Relaxed crystal structures

SnNb2O7 (Cmmm), relaxed in r2SCAN+rVV10:
{"group": "Cmmm", "cell": {"a": 3.809, "b": 18.124, "c": 3.797}, "sites": [["Sn", "2a", 0, 0, 0], ["Nb", "4j", 0, 0.1732, 0.5], ["O", "2b", 0.5, 0, 0], ["O", "4i", 0, 0.167, 0], ["O", "4j", 0, 0.0687, 0.5], ["O", "4j", 0, 0.2956, 0.5]]}

SnNb2O7 (C2/c), relaxed in r2SCAN+rVV10:
{"group": "C2/c", "cell": {"a": 17.476, "b": 4.872, "c": 5.608, "beta": 90.5}, "sites": [["Sn", "4c", 0.25, 0.25, 0], ["Nb", "8f", 0.4025, 0.2462, 0.6577], ["O", "8f", 0.2932, 0.5826, 0.1929], ["O", "8f", 0.3557, 0.0633, -0.0074], ["O", "8f", 0.425, 0.5524, 0.8997], ["O", "4e", 0.5, 0.0976, 0.75]]}

SnNb2O7 (Cm), relaxed in r2SCAN+rVV10:
{"group": "Cm", "cell": {"a": 20.751, "b": 3.845, "c": 12.046, "beta": 119.71}, "sites": [["Nb", "2a", 0, 0, 0], ["Nb", "2a", 0.8941, 0, 0.6365], ["Nb", "2a", 0.1117, 0, 0.3719], ["Nb", "2a", 0.1817, 0, -0.006], ["Nb", "2a", 0.8182, 0, 0.0056], ["Sn", "2a", 0.0803, 0, 0.6307], ["Sn", "2a", 0.9254, 0, 0.3714], ["Sn", "2a", 0.7111, 0, 0.639], ["Nb", "2a", 0.2932, 0, 0.3669], ["O", "2a", 0.0061, 0.5, 0.009], ["O", "2a", 0.8787, 0.5, 0.5852], ["O", "2a", 0.1336, 0.5, 0.4237], ["O", "2a", 0.2117, 0.5, 0.0109], ["O", "2a", 0.7911, 0.5, 0.0065], ["O", "2a", 0.1065, 0.5, 0.6319], ["O", "2a", 0.8994, 0.5, 0.3758], ["O", "2a", 0.6779, 0.5, 0.5984], ["O", "2a", 0.3254, 0.5, 0.4055], ["O", "2a", 0.9578, 0, 0.8082], ["O", "2a", 0.0536, 0, 0.203], ["O", "2a", 0.1033, 0, 0.0236], ["O", "2a", 0.9065, 0, -0.008], ["O", "2a", 0.9719, 0, 0.5733], ["O", "2a", 0.0347, 0, 0.4265], ["O", "2a", 0.802, 0, 0.6254], ["O", "2a", 0.2128, 0, 0.395], ["O", "2a", 0.1262, 0, 0.8189], ["O", "2a", 0.8788, 0, 0.1856], ["O", "2a", 0.2474, 0, 0.1986], ["O", "2a", 0.7623, 0, 0.8244]]}

SnNb2O7 (Pnna), relaxed in r2SCAN+rVV10:
{"group": "Pnna", "cell": {"a": 5.703, "b": 17.563, "c": 4.788}, "sites": [["Sn", "4d", 0.0159, 0.25, 0.25], ["Nb", "8e", 0.6759, 0.4025, 0.25], ["O", "8e", 0.2316, 0.2988, 0.5378], ["O", "8e", 0.9861, 0.3516, 0.0359], ["O", "8e", 0.9361, 0.4282, 0.5285], ["O", "4c", 0.75, 0.5, 0.0884]]}

SnNb2O7 (Pnma), relaxed in r2SCAN+rVV10:
{"group": "Pnma", "cell": {"a": 5.608, "b": 17.712, "c": 4.865}, "sites": [["Sn", "4a", 0, 0, 0], ["Nb", "8d", 0.658, 0.1509, 0.9961], ["O", "8d", 0.1917, 0.0422, 0.3323], ["O", "8d", 0.9891, 0.105, 0.8123], ["O", "8d", 0.8999, 0.172, 0.2975], ["O", "4c", 0.7183, 0.25, 0.8528]]}

SnNb2O7 (Cc), relaxed in r2SCAN+rVV10:
{"group": "Cc", "cell": {"a": 18.007, "b": 4.797, "c": 5.549, "beta": 89.84}, "sites": [["Nb", "4a", 0.253, 0.2519, 0], ["Sn", "4a", 0.4033, 0.2619, 0.6614], ["Nb", "4a", 0.0953, 0.2596, 0.2855], ["O", "4a", 0.2873, 0.5723, 0.172], ["O", "4a", 0.2137, 0.933, 0.7692], ["O", "4a", 0.3506, 0.0792, 0.9709], ["O", "4a", 0.1515, 0.433, -0.034], ["O", "4a", 0.4289, 0.598, 0.8444], ["O", "4a", 0.0826, 0.9457, 0.0643], ["O", "4a", 0.5057, 0.0889, 0.7282]]}

SnNb2O7 (P21/c), relaxed in r2SCAN+rVV10:
{"group": "P2_1/c", "cell": {"a": 35.159, "b": 4.85, "c": 5.599, "beta": 90.7}, "sites": [["Sn", "4e", 0.0376, -0.0012, 0.8435], ["Sn", "4e", 0.1126, 0.0044, 0.5289], ["Nb", "4e", 0.1889, 0.9952, 0.1904], ["Nb", "4e", 0.2862, 0.9918, 0.3717], ["Nb", "4e", 0.3635, 0.008, 0.0065], ["Nb", "4e", 0.4614, 0.0078, 0.1827], ["O", "4e", 0.0152, 0.6845, 0.6412], ["O", "4e", 0.0597, 0.3158, 0.045], ["O", "4e", 0.0908, 0.6824, 0.3284], ["O", "4e", 0.1347, 0.3297, 0.724], ["O", "4e", 0.1651, 0.8125, 0.523], ["O", "4e", 0.2002, 0.3022, 0.4327], ["O", "4e", 0.2374, 0.8468, 0.2839], ["O", "4e", 0.2753, 0.305, 0.1311], ["O", "4e", 0.3095, 0.8205, 0.0345], ["O", "4e", 0.3403, 0.1792, 0.3441], ["O", "4e", 0.3745, 0.6943, 0.2469], ["O", "4e", 0.4125, 0.1507, 0.0946], ["O", "4e", 0.4504, 0.6943, 0.9425], ["O", "4e", 0.4846, 0.1793, 0.8451]]}

SnNb2O7 (C2/c), relaxed in r2SCAN:
{"group": "C2/c", "cell": {"a": 17.55, "b": 4.889, "c": 5.633, "beta": 90.82}, "sites": [["Sn", "4c", 0.25, 0.25, 0], ["Nb", "8f", 0.4019, 0.2466, 0.6609], ["O", "8f", 0.293, 0.5814, 0.1953], ["O", "8f", 0.3554, 0.0616, -0.0055], ["O", "8f", 0.424, 0.5503, 0.906], ["O", "4e", 0.5, 0.1025, 0.75]]}

SnNb2O7 (Cm), relaxed in r2SCAN:
{"group": "Cm", "cell": {"a": 20.799, "b": 3.852, "c": 12.075, "beta": 119.72}, "sites": [["Nb", "2a", 0, 0, 0], ["Nb", "2a", 0.8939, 0, 0.6364], ["Nb", "2a", 0.1122, 0, 0.3721], ["Nb", "2a", 0.1815, 0, -0.0069], ["Nb", "2a", 0.8184, 0, 0.006], ["Sn", "2a", 0.0803, 0, 0.6301], ["Sn", "2a", 0.9255, 0, 0.3716], ["Sn", "2a", 0.7114, 0, 0.6397], ["Nb", "2a", 0.2931, 0, 0.3662], ["O", "2a", 0.0061, 0.5, 0.0086], ["O", "2a", 0.8788, 0.5, 0.5855], ["O", "2a", 0.1338, 0.5, 0.4239], ["O", "2a", 0.2116, 0.5, 0.0101], ["O", "2a", 0.7913, 0.5, 0.0065], ["O", "2a", 0.107, 0.5, 0.6323], ["O", "2a", 0.8991, 0.5, 0.3753], ["O", "2a", 0.6783, 0.5, 0.5987], ["O", "2a", 0.3253, 0.5, 0.405], ["O", "2a", 0.9568, 0, 0.808], ["O", "2a", 0.0546, 0, 0.2035], ["O", "2a", 0.1029, 0, 0.0214], ["O", "2a", 0.9073, 0, -0.0062], ["O", "2a", 0.9721, 0, 0.5732], ["O", "2a", 0.0348, 0, 0.4262], ["O", "2a", 0.8019, 0, 0.6251], ["O", "2a", 0.2129, 0, 0.3944], ["O", "2a", 0.1268, 0, 0.8184], ["O", "2a", 0.8785, 0, 0.1858], ["O", "2a", 0.2469, 0, 0.1983], ["O", "2a", 0.7634, 0, 0.825]]}
